Relaxed crystal structures

Na2HgF2 (I4/mmm), relaxed in r2SCAN+rVV10:
{"group": "I4/mmm", "cell": {"a": 3.142, "c": 16.504}, "sites": [["Na", "4e", 0, 0, 0.3207], ["Hg", "2a", 0, 0, 0], ["F", "4e", 0, 0, 0.1811]]}

K2HgF2 (I4/mmm), relaxed in r2SCAN+rVV10:
{"group": "I4/mmm", "cell": {"a": 3.646, "c": 16.995}, "sites": [["K", "4e", 0, 0, 0.3302], ["Hg", "2a", 0, 0, 0], ["F", "4e", 0, 0, 0.1767]]}

Li2HgBr2 (I4/mmm), relaxed in r2SCAN+rVV10:
{"group": "I4/mmm", "cell": {"a": 3.718, "c": 17.295}, "sites": [["Li", "4e", 0, 0, 0.1831], ["Hg", "2a", 0, 0, 0], ["Br", "4e", 0, 0, 0.3347]]}

Li2HgCl2 (I4/mmm), relaxed in r2SCAN+rVV10:
{"group": "I4/mmm", "cell": {"a": 3.473, "c": 17.185}, "sites": [["Li", "4e", 0, 0, 0.185], ["Hg", "2a", 0, 0, 0], ["Cl", "4e", 0, 0, 0.3287]]}
